Relaxed structures from a DFT study of an N dangling bond (backed by three Ga) near the interface of Si3N4 on the polar faces of GaN

They can include metastable forms and reference structures, such as a clean host or a free molecule. Learned potentials proposed many of the starting structures, and made any amorphous part.

A reaction's end (Ga75H22N146Si50, charge +1), relaxed in HSE06 under constraints:
293
Lattice="11.4786 0 0 -0.4415 11.4701 0 -0.2932 -0.2245 23.9293" pbc="T T T"
H 7.245 10.285 0.017
N 10.175 1.23 0.437
N 0.037 6.626 0.533
N 9.187 4.405 0.68
N 6.998 1.966 0.807
N 3.844 2.718 0.835
N 0.762 3.571 0.833
N 6.133 4.984 0.756
N 4.308 11.09 0.774
N 3.058 5.78 0.89
N 8.307 7.355 0.921
N 5.271 8.081 0.898
N 2.174 8.867 0.851
N 10.558 9.633 0.926
N 1.698 0.444 1.032
N 7.425 10.399 1.002
Ga 8.741 2.501 1.251
Ga 10.135 7.852 1.323
Ga 9.252 10.945 1.287
Ga 6.551 0.269 1.447
Ga 0.36 1.727 1.39
Ga 5.706 3.182 1.408
Ga 10.95 4.889 1.413
Ga 4.762 6.265 1.417
Ga 1.778 7.034 1.369
Ga 0.821 10.129 1.445
Ga 3.451 0.923 1.483
Ga 2.583 4.085 1.468
Ga 7.85 5.564 1.454
Ga 3.929 9.338 1.499
Ga 7.009 8.613 1.564
N 8.802 2.508 3.267
N 10.971 4.834 3.334
N 10.105 7.836 3.319
N 9.212 10.945 3.305
N 6.535 0.197 3.398
N 3.484 0.953 3.419
N 0.357 1.748 3.351
N 5.658 3.263 3.366
N 2.572 4.004 3.408
N 7.876 5.549 3.374
N 4.818 6.318 3.384
N 1.693 7.095 3.352
N 3.916 9.367 3.415
N 0.824 10.142 3.411
N 7.006 8.612 3.465
Ga 1.691 0.472 4.016
Ga 10.083 1.235 3.999
Ga 7.016 1.997 3.958
Ga 3.91 2.749 4.038
Ga 0.805 3.525 4.008
Ga 9.213 4.27 3.981
Ga 6.107 5.032 4.022
Ga 3.028 5.811 3.984
Ga -0.052 6.602 4.02
Ga 8.352 7.331 4.02
Ga 2.141 8.854 4.035
Ga 10.511 9.642 3.967
Ga 7.455 10.427 4.011
Ga 5.236 8.082 4.062
Ga 4.357 11.153 4.068
N 7.01 1.987 5.928
N 9.217 4.274 5.931
N 3.024 5.805 5.946
N 10.53 9.646 5.933
N 1.692 0.462 5.973
N 10.097 1.223 5.958
N 3.904 2.744 5.981
N 0.812 3.511 5.956
N 6.117 5.032 5.961
N -0.063 6.581 5.965
N 8.344 7.342 5.959
N 5.228 8.095 5.992
N 2.133 8.876 5.975
N 7.455 10.413 5.961
N 4.346 11.16 6.004
Ga 6.565 0.21 6.604
Ga 3.453 0.967 6.633
Ga 0.38 1.735 6.633
Ga 8.764 2.494 6.587
Ga 5.679 3.244 6.595
Ga 2.579 4.026 6.605
Ga 10.979 4.789 6.595
Ga 7.886 5.551 6.566
Ga 4.786 6.299 6.602
Ga 1.713 7.082 6.598
Ga 10.104 7.876 6.601
Ga 7.006 8.623 6.58
Ga 3.9 9.37 6.619
Ga 0.807 10.15 6.624
Ga 9.217 10.909 6.612
N 8.76 2.494 8.537
N 5.669 3.234 8.544
N 10.993 4.788 8.544
N 7.881 5.562 8.501
N 4.79 6.286 8.547
N 1.719 7.086 8.537
N 10.11 7.902 8.55
N 6.998 8.625 8.522
N 6.55 0.192 8.562
N 3.449 0.965 8.582
N 0.39 1.727 8.599
N 2.579 4.017 8.56
N 3.894 9.355 8.554
N 0.817 10.146 8.591
N 9.216 10.907 8.57
Ga 9.206 4.298 9.128
Ga -0.054 6.599 9.139
Ga 8.336 7.351 9.121
Ga 5.236 8.079 9.142
Ga 10.087 1.225 9.195
Ga 6.995 1.976 9.189
Ga 3.9 2.749 9.219
Ga 0.835 3.514 9.243
Ga 6.13 5.015 9.157
Ga 3.015 5.798 9.201
Ga 2.135 8.857 9.222
Ga 7.445 10.394 9.189
Ga 4.322 11.138 9.18
Ga 1.708 0.44 9.284
Ga 10.546 9.676 9.285
N 8.345 7.372 11.036
N 10.065 1.239 11.134
N 9.2 4.334 11.051
N 6.143 4.978 11.108
N 3.007 5.798 11.149
N -0.06 6.63 11.059
N 5.247 8.039 11.078
N 4.282 11.085 11.115
N 6.994 1.956 11.155
N 3.898 2.753 11.175
N 0.831 3.525 11.238
N 2.146 8.827 11.178
N 7.431 10.389 11.158
N 1.719 0.423 11.263
N 10.554 9.737 11.316
Ga 6.479 0.151 11.715
Ga 8.775 2.559 11.696
Ga 10.961 4.863 11.65
Ga 7.874 5.617 11.711
Ga 4.801 6.244 11.705
Ga 10.09 7.891 11.731
Ga 6.999 8.581 11.703
Ga 3.932 9.274 11.746
Ga 0.354 1.708 11.846
Ga 5.67 3.212 11.771
Ga 1.674 7.048 11.813
Ga 3.493 0.955 11.861
Ga 2.607 4.047 11.917
Ga 9.129 10.996 11.863
Ga 0.928 10.099 12.003
H 3.752 1.109 13.446
H 0.213 1.521 13.391
N 6.112 0.001 13.55
N 8.942 2.944 13.548
N 10.794 5.188 13.584
N 8.081 5.763 13.628
N 5.016 6.083 13.604
N 9.991 7.803 13.628
N 6.979 8.266 13.592
N 1.398 7.116 13.739
N 4.056 8.663 13.74
N 2.958 4.268 13.808
N 9.029 -0.008 13.935
N 5.581 3.12 13.877
H -0.019 4.525 14.005
N 1.565 9.799 13.955
H 6.552 3.37 14.09
Si 9.153 4.563 14.076
Si 8.395 7.403 14.146
H 4.263 9.596 14.124
Si 5.493 7.597 14.192
Si -0.224 6.823 14.26
Si 4.567 4.632 14.366
H 0.459 2.657 14.461
Si 2.382 8.325 14.478
H 9.327 10.969 14.483
Si 5.617 1.327 14.579
Si 6.966 11.171 14.62
Si 8.843 1.708 14.709
N 0.557 3.397 15.158
Si 0.901 10.588 15.248
N 7.265 1.364 15.287
Si 2.172 3.915 15.282
N 1.532 0.795 15.502
N 9.206 4.318 15.743
N 10.678 10.643 15.665
N 4.662 0.468 15.898
N 10.108 1.833 15.9
N 3.361 2.747 15.854
N 5.691 7.637 15.902
N 8.46 7.839 15.852
N 6.59 10.165 15.925
N -0.393 6.772 16.009
N 4.708 4.825 16.095
Si 10.615 3.455 16.17
N 2.806 8.03 16.169
Si -0.094 0.799 16.268
Si 3.027 1.173 16.271
H 9.042 5.105 16.354
N 1.951 5.253 16.41
Si 7.035 8.577 16.434
Si 9.8 7.567 16.886
Si 4.378 7.922 16.898
N 1.286 10.017 16.889
Si 5.273 10.861 16.909
Si 4.54 3.337 16.987
H 6.413 2.04 17.064
Si 3.448 5.391 17.208
Si 0.489 5.747 17.154
Si -0.366 10.19 17.285
N 4.244 9.574 17.511
N 11.07 4.209 17.612
Si 2.512 9.156 17.588
N 5.687 2.344 17.718
H 6.809 6.043 17.842
N 2.59 1.351 17.919
N 10.289 8.904 17.91
N -0.142 0.309 17.988
N 9.402 6.424 18.09
N 4.068 6.694 18.102
N 6.837 0.113 18.169
N 3.502 3.996 18.205
N 7.079 8.759 18.15
H 2.007 0.622 18.302
N 0.601 6.747 18.585
H 8.743 2.143 18.653
Si 7.931 5.985 18.794
Si 2.681 2.718 18.938
Si 7.363 10.355 18.868
Si 10.063 3.887 19.046
N 9.65 2.205 19.106
Si 5.899 1.27 19.151
N 8.359 4.423 19.341
N 2.13 8.834 19.322
Si 10.362 0.679 19.398
Si 10.568 6.511 19.375
N 8.972 10.669 19.479
Si 10.095 9.287 19.601
Si 6.504 8.118 19.716
Si 4.279 6.273 19.822
Si 1.606 7.262 19.929
N 4.982 -0.078 19.955
N 1.317 3.026 19.978
N 3.828 2.277 20.113
N 10.937 4.973 20.074
N 5.428 4.897 20.176
N 7.499 6.851 20.247
N 2.564 5.856 20.266
N 9.894 7.776 20.314
N 4.898 7.92 20.27
N 6.642 9.749 20.313
N 6.401 2.474 20.362
Si 7.113 4.041 20.435
N 2.14 0.314 20.501
N -0.023 9.897 20.493
Si 1.721 10.056 20.547
Si 1.133 4.658 20.608
Si 3.773 0.718 20.797
Si 4.899 3.356 20.752
Si 4.781 9.729 20.794
Si 1.127 1.593 21.042
H -0.386 10.703 21.014
N 10.986 0.934 21.118
N 0.697 7.362 21.54
Si 8.695 7.358 21.463
H 0.137 8.211 21.489
N 3.138 9.884 21.658
Si 7.254 10.098 21.911
N 8.372 0.275 22.154
N 7.363 4.299 22.172
N 0.782 4.821 22.32
N 8.155 8.717 22.314
N 4.514 3.625 22.41
N 9.551 6.021 22.356
N 5.529 10.145 22.396
H 7.571 0.822 22.487
N 4.063 0.928 22.477
Si 9.812 1.25 22.492
N 10.121 3.027 22.519
N 1.658 2.264 22.556
H 5.481 6.113 22.557
Si -0.16 6.233 22.64
Si 8.969 4.393 22.835
Si 5.785 4.719 22.934
H -0.023 10.274 22.899
Si 4.054 10.821 22.948
Si 3.431 2.401 23.042
Si 0.37 3.346 23.037
H 0.429 10.844 23.128
H 7.953 7.289 23.842
H 5.019 7.911 23.81
H 1.911 8.656 23.76
